Relaxed structures from a DFT study of an N vacancy near the interface of amorphous Al2O3 on amorphous Si3N4

They can include metastable forms and reference structures, such as a clean host or a free molecule. Learned potentials proposed many of the starting structures, and made any amorphous part.

A periodic cell (Al104N143O156Si108, charge +1), relaxed in HSE06:
511
Lattice="11 11 0 -11 11 0 0 0 22.616" pbc="T T T"
Si 0.879 6.188 0.134
Si 0.861 17.172 0.147
O 0.101 4.739 0.22
Si 5.855 12.136 0.228
Si -5.186 12.207 0.169
N 6.628 13.682 0.234
O 0.085 15.696 0.219
N 4.493 4.844 0.256
N 4.542 15.86 0.28
N -0.282 1.916 0.402
N -0.169 12.911 0.428
N 0.116 21.221 0.436
O 0.033 7.516 0.501
N 0.164 10.218 0.45
O 0.004 18.498 0.507
Si -0.834 8.873 0.732
Al -9.005 9.898 0.739
Al 2.056 9.876 0.742
Si -5.056 15.145 0.714
Si -0.866 19.869 0.714
N 2.261 3.228 0.778
N 2.328 14.228 0.795
Si 6.014 15.21 0.767
Al -2.226 2.36 0.961
O -2.334 11.602 1.076
O 8.601 11.552 1.107
Si 3.22 12.749 1.072
Si -7.861 12.756 1.066
Al -1.909 13.331 1.117
N 2.19 6.029 1.179
N 2.188 17.023 1.179
Si 3.124 4.612 1.285
N -4.113 9.261 1.333
N -9.046 11.616 1.304
N 2.042 11.591 1.325
Si 3.174 15.63 1.296
Si 3.313 7.3 1.398
N 6.905 9.114 1.378
Si 3.283 18.326 1.401
Si 0.285 0.648 1.507
Si 0.391 11.616 1.522
N -2.212 6.049 1.691
N -2.242 17.011 1.671
N 6.064 11.554 1.804
N -4.84 11.782 1.77
Si -3.474 10.781 1.95
N -8.536 8.69 2.015
N 2.507 8.666 2.021
Si 7.497 10.684 1.985
N -4.553 4.689 2.339
N -1.449 8.958 2.291
N -4.566 15.574 2.295
N -1.496 19.973 2.263
N -6.308 7.048 2.363
N 4.714 6.966 2.353
Si 5.861 8.326 2.515
Si -5.16 8.425 2.455
N -6.974 12.898 2.526
N 4.074 12.893 2.549
Si -2.364 7.507 2.631
Si -2.353 18.477 2.62
N -2.168 3.154 2.675
Si -2.841 4.737 2.681
N -2.098 14.154 2.745
Si -2.85 15.706 2.667
N 3.672 4.483 2.962
N -6.19 9.692 3.003
Si -6.056 11.483 2.996
N 3.705 15.514 2.979
N -0.089 0.322 3.141
Si 5.109 5.43 3.147
N 4.845 9.562 3.132
N -0.038 11.312 3.141
Si 4.887 11.388 3.055
Si 5.125 16.507 3.165
N 7.084 7.445 3.333
N -3.947 7.573 3.294
Si -7.819 9.351 3.426
Si 3.204 9.278 3.463
Si -1.286 10.132 3.59
Si 9.696 10.121 3.586
N -2.885 10.824 3.604
N 8.087 10.761 3.633
Si -7.654 13.944 3.719
Si 3.403 13.958 3.718
N -8.189 10.988 3.891
N 2.891 10.954 3.893
N 1.661 2.536 3.965
N 1.713 13.516 3.973
N -1.53 18.203 4.049
N -1.725 7.182 4.149
Si 1.372 11.846 4.059
Si -9.697 11.863 4.067
N 0.36 15.925 4.124
N 0.344 4.99 4.171
Si -2.141 3.094 4.435
N -2.583 15.964 4.449
N -2.569 4.931 4.464
N 5.619 11.712 4.549
N -5.369 11.752 4.521
Si -2.107 14.128 4.492
Si -0.91 5.823 4.745
Si -3.706 6.527 4.666
Si -0.839 16.828 4.694
Si -3.759 17.424 4.71
N -5.261 5.709 4.768
N -5.3 16.622 4.77
Si 0.696 3.606 4.98
Si 7.222 11.429 4.974
Si -3.763 11.467 4.959
Si 0.736 14.579 4.984
N -8.201 8.827 5.09
N 2.759 8.797 5.111
N -0.955 9.503 5.155
N -0.959 20.501 5.158
N -3.297 13.204 5.303
N 7.692 13.175 5.292
N -6.986 13.797 5.336
N 4.054 13.806 5.344
N -0.761 2.796 5.489
N -0.736 13.815 5.528
Si -8.285 10.517 5.577
Si 2.753 10.491 5.596
Si -1.67 18.976 5.593
Si -1.726 8.025 5.694
N 1.196 11.234 5.672
N -9.844 11.257 5.692
Si -6.105 12.402 5.883
Si 4.912 12.4 5.897
N -3.425 7.511 6.024
N -3.368 18.47 5.993
N -0.771 6.716 6.241
N -0.734 17.69 6.21
N -3.777 10.339 6.325
N 7.211 10.303 6.342
Si -0.098 10.421 6.343
Si 5.198 5.521 6.405
Si 5.241 16.561 6.395
Si -0.125 21.419 6.358
N 1.492 3.735 6.515
Si 2.951 7.828 6.477
N 1.532 14.742 6.509
Si 2.975 18.856 6.462
N -7.18 11.292 6.603
N 3.832 11.293 6.621
Si 3.16 3.442 6.691
N 4.63 7.233 6.706
N -6.352 7.266 6.719
Si 3.203 14.463 6.69
Si -3.814 13.908 6.818
Si 7.194 13.91 6.803
N 3.786 4.954 7.046
N -1.228 11.516 7.04
N 9.739 11.508 7.048
N 3.823 15.981 7.035
Si -3.855 8.708 7.098
Si 7.187 8.666 7.084
Si -0.956 2.171 7.164
N 1.845 6.732 7.234
N -4.953 12.647 7.171
N 6.064 12.646 7.182
Si -0.943 13.18 7.189
N 6.301 15.39 7.244
N 1.866 17.749 7.215
N -4.715 15.384 7.254
Si -2.609 10.71 7.521
Si 8.367 10.693 7.544
Si 0.168 6.513 7.585
N -2.189 8.996 7.614
N 0.461 9.424 7.613
Si 0.189 17.516 7.568
N 0.45 20.424 7.62
N 8.793 8.993 7.666
N -2.365 2.89 7.817
N -7.806 8.999 7.828
N 3.197 8.983 7.824
N -2.37 13.877 7.829
Si 0.877 3.928 8.14
N -7.505 13.525 8.119
N 3.514 13.54 8.121
Si 0.904 14.935 8.128
Si 2.938 5.835 8.241
Si -6.442 8.018 8.242
Si 4.564 7.995 8.229
Si -7.47 11.832 8.207
Si 3.541 11.846 8.217
Si 2.96 16.853 8.225
N 0.257 2.382 8.471
N -0.303 5.079 8.478
N 0.277 13.393 8.475
N -0.286 16.076 8.457
N 6.186 8.425 8.555
N -4.823 8.468 8.576
Si -0.827 8.866 8.608
Si -9.171 9.654 8.626
Si 1.839 9.657 8.624
Si -0.832 19.857 8.619
N -8.95 11.322 8.811
N 2.06 11.327 8.814
Si -4.733 12.111 8.807
Si 6.274 12.124 8.822
N -0.323 7.374 8.983
N -3.377 11.04 9.024
N 7.617 11.047 9.049
Si -4.964 15.065 9.027
Si 6.047 15.079 9.017
N -0.305 18.366 8.972
N 2.152 4.598 9.073
N 2.173 15.614 9.059
N 3.826 6.885 9.381
N -6.226 11.476 9.362
N 4.779 11.492 9.375
N 3.831 17.9 9.386
Si -2.702 3.259 9.473
Si -2.711 14.248 9.483
Si 3.264 3.425 9.59
N -3.489 4.828 9.577
N -4.298 13.548 9.558
N 6.711 13.566 9.562
Si 3.278 14.44 9.589
N -3.501 15.812 9.585
Si 1.189 1.535 9.674
Si 1.201 12.542 9.68
Si -0.404 17.025 9.945
Si -0.413 6.035 9.96
N -1.084 9.806 9.953
N -6.332 15.308 10
N 4.682 15.322 9.999
N -1.082 20.786 9.976
Si 6.194 8.445 10.291
Si -4.81 8.454 10.309
N 1.612 9.154 10.257
N 1.612 20.154 10.263
Si -2.613 10.34 10.426
Si 8.388 10.332 10.435
N 2.344 2.443 10.627
N 2.351 13.459 10.627
Al -7.929 8.125 10.7
Al 3.074 8.121 10.691
N -1.65 3.079 10.818
O -4.696 6.764 10.846
O 6.302 6.755 10.843
N 4.703 9.111 10.841
N -1.648 14.08 10.818
Si -3.333 5.748 10.903
O -1.78 6.182 10.935
N -6.299 9.114 10.866
Si 0.303 10.051 10.943
Si -6.414 10.86 10.938
Si 4.588 10.856 10.941
Si -3.332 16.746 10.9
O -1.777 17.174 10.914
N 0.275 0.838 10.969
Al 4.573 5.809 11.034
N 0.281 11.84 10.97
Al 4.572 16.818 11.036
Si 0.304 21.05 10.954
O 0.721 5.918 11.073
O 0.72 16.902 11.069
N -3.522 9.066 11.206
N 7.475 9.054 11.203
Si -1.156 1.606 11.56
Si -1.154 12.608 11.56
N -2.346 11.447 11.659
N 8.659 11.436 11.672
O 3.442 6.904 11.938
O -7.735 11.109 11.938
O 3.264 11.116 11.929
O 3.435 17.906 11.944
N -5.32 11.441 12.118
N 5.683 11.432 12.125
Al -8.352 12.761 12.312
Al 2.657 12.768 12.31
Al -1.772 4.017 12.413
O -3.339 4.985 12.44
O -0.024 9.58 12.409
Al -1.765 15.019 12.412
O -3.33 15.989 12.441
O -0.001 20.597 12.431
O 4.964 5.17 12.806
Al 0.936 5.799 12.772
O 4.959 16.182 12.812
Al 0.942 16.801 12.768
Al -3.645 11.307 12.881
Al 7.358 11.305 12.89
Al -3.703 8.471 12.983
Al 7.298 8.466 12.979
O -7.014 13.765 13.092
O 3.992 13.77 13.096
O -1.177 2.334 13.179
O -1.182 13.333 13.179
O -0.441 4.715 13.264
O -0.434 15.713 13.264
O 1.979 4.437 13.353
Al -6.28 10.239 13.372
Al 4.74 10.236 13.386
Al -5.654 12.751 13.432
Al 5.349 12.751 13.434
O 1.988 15.446 13.36
O -4.838 7.247 13.482
O 6.165 7.24 13.481
Al -6.702 7.253 13.478
Al 4.303 7.252 13.47
O 1.425 1.701 13.711
O 1.133 7.188 13.718
Al -1.068 9.723 13.706
O 1.429 12.711 13.71
O 1.125 18.188 13.72
Al -1.067 20.722 13.713
Al -4.51 5.498 13.821
O -2.128 8.272 13.812
Al -4.509 16.491 13.82
O -2.126 19.268 13.807
Al 0.612 3.356 13.91
Al 3.673 4.404 13.933
O -7.072 8.86 13.92
O 3.931 8.858 13.911
O 6.616 9.85 13.901
O -4.388 9.857 13.898
O -3.92 12.777 13.921
O 7.082 12.776 13.924
Al 0.626 14.368 13.917
Al 3.68 15.409 13.945
O -2.257 10.908 14.242
O 8.741 10.905 14.253
O -6.512 11.576 14.484
O 4.486 11.579 14.485
O 3.81 6.164 14.774
Al -2.205 12.711 14.825
Al 8.797 12.711 14.836
O 3.809 17.17 14.789
O 0.273 9.864 14.881
O 0.264 20.851 14.9
Al 0.877 8.198 15.021
Al -10.012 11.527 15.046
Al 0.993 11.537 15.043
Al 0.871 19.188 15.032
O -3.141 5.975 15.091
O -3.14 16.966 15.094
O -5.041 15.278 15.163
O 5.956 15.289 15.163
Al -2.187 7.425 15.406
Al -2.192 18.421 15.401
O -2.26 3.42 15.492
O -2.258 14.415 15.497
Al -3.543 10.259 15.555
Al 7.465 10.258 15.564
O -0.505 1.253 15.71
O 0.543 3.566 15.687
O 3.385 3.683 15.662
O -0.504 12.259 15.713
O 0.548 14.574 15.696
O 3.384 14.686 15.672
O -0.478 7.4 15.965
O -0.486 18.373 15.969
O -8.673 11.123 16.106
O 2.328 11.131 16.105
Al -3.532 4.577 16.19
Al 3.094 6.759 16.233
O 2.192 8.277 16.196
Al -6.753 11.252 16.198
Al 4.254 11.26 16.2
Al -3.534 15.566 16.192
O 2.188 19.276 16.205
O -2.899 8.773 16.345
O 8.098 8.762 16.342
Al 3.099 17.764 16.252
O -2.844 11.856 16.415
O 8.159 11.864 16.426
O -4.976 10.671 16.477
O 6.028 10.676 16.47
Al -6.054 14.461 16.499
Al 4.951 14.467 16.507
Al -0.942 3.57 16.648
O 1.748 5.679 16.598
O 1.75 16.686 16.625
Al 1.964 3.926 16.682
Al -0.939 14.548 16.654
Al 1.969 14.934 16.697
O -6.112 12.757 16.874
O 4.891 12.762 16.878
Al 0.159 6.283 17.18
Al 0.148 17.268 17.191
O -1.229 5.187 17.336
Al -8.69 9.718 17.269
Al 2.319 9.719 17.257
Al -1.104 11.793 17.35
Al -4.382 12.304 17.285
Al 6.621 12.308 17.294
Al 9.901 11.8 17.355
O -4.176 14.184 17.375
O 6.825 14.193 17.364
O -1.228 16.153 17.377
O -4.205 5.676 17.578
O 4.148 6.807 17.642
O -7.039 10.116 17.598
O 3.968 10.112 17.586
O -4.207 16.659 17.577
O 4.15 17.823 17.663
O -1.408 2.484 17.968
O -1.44 13.462 17.969
O -1.474 10.198 18.099
O 9.54 10.181 18.063
O -6.451 15.14 18.098
O 4.556 15.151 18.102
Al -5.157 6.971 18.245
Al 5.84 6.96 18.225
Al 8.195 8.941 18.237
Al -2.813 8.956 18.231
O 1.495 3.41 18.306
O -4.638 8.61 18.328
O 6.354 8.594 18.305
O 1.47 14.42 18.317
O 0.468 0.787 18.358
O 0.468 11.802 18.354
O 1.317 9.268 18.588
Al -5.583 10.115 18.612
Al 5.424 10.104 18.599
O 1.309 20.25 18.596
Al 6.311 15.32 18.748
O 0.793 6.442 18.801
O -4.273 11.396 18.843
O 6.715 11.384 18.84
Al -4.707 15.318 18.753
O 0.745 17.412 18.826
O -2.053 7.459 18.857
O -2.061 18.416 18.853
Al 3.641 6.221 19.279
Al -0.026 10.294 19.285
Al 3.655 17.228 19.307
Al -0.051 21.268 19.28
Al 1.454 1.901 19.409
Al -1.828 5.775 19.396
Al 1.475 12.902 19.41
Al -1.814 16.74 19.392
Al -1.8 3.153 19.522
Al -1.837 14.133 19.509
O -3.091 4.471 19.613
Al -7.018 14.365 19.639
O -3.112 15.454 19.636
O -7.754 12.784 19.685
O 3.264 12.793 19.685
Al 4.018 14.374 19.662
O -0.668 4.474 19.763
O 5.349 6.141 19.832
Al 1.26 7.824 19.845
O -0.687 15.414 19.824
Al 1.084 4.806 19.915
O -5.641 6.176 19.855
Al 1.084 15.785 19.915
Al 1.244 18.803 19.853
O 2.927 4.792 19.963
O 3.074 7.725 19.973
O 2.933 15.792 19.962
O 3.054 18.725 19.99
O 7.992 9.43 20.1
O 4.534 10.164 20.14
O -3.034 9.46 20.173
O -6.474 10.174 20.154
O -5.335 14.398 20.209
O 5.7 14.432 20.204
Al -3.094 11.315 20.3
Al 7.896 11.284 20.3
O -0.14 8.796 20.409
O -2.903 13.111 20.438
O 8.115 13.085 20.371
O -0.16 19.759 20.406
O 9.782 11.245 20.451
O -1.212 11.285 20.466
Al -1.784 8.183 20.63
Al -1.807 19.145 20.617
O -9.605 11.522 20.697
O 1.405 11.514 20.687
O 1.024 3.137 20.909
Al -7.688 11.348 20.94
Al 3.354 11.352 20.948
O 1.078 14.131 20.921
O 1.135 6.31 21.145
O -1.908 6.452 21.104
Al 4.11 8.703 21.147
O -1.928 17.394 21.117
Al -6.905 8.709 21.167
Al 7.226 14.413 21.23
O 1.121 17.28 21.158
Al -3.852 14.409 21.252
O -5.099 8.113 21.495
O 5.91 8.08 21.465
Al -0.072 0.506 21.697
Al -0.044 11.491 21.705
Al 5.301 6.335 21.826
O 6.757 11.06 21.796
O -4.254 11.165 21.78
Al -5.672 6.35 21.865
O -8.109 9.791 21.888
O 2.902 9.774 21.87
Al -3.917 9.276 22.121
O -4.152 5.278 22.221
Al 7.061 9.234 22.169
O -4.195 16.206 22.156
O -2.209 3.741 22.284
O -2.106 8.778 22.312
O -2.135 19.748 22.288
N -6.824 12.245 22.387
N 4.215 12.223 22.384
Al -2.276 5.49 22.547
O -7.116 7.449 22.47
O 3.899 7.44 22.464
O -2.445 14.612 22.538
Si 0.764 3.248 22.562
Si 0.859 14.249 22.567
Al -2.317 16.435 22.559
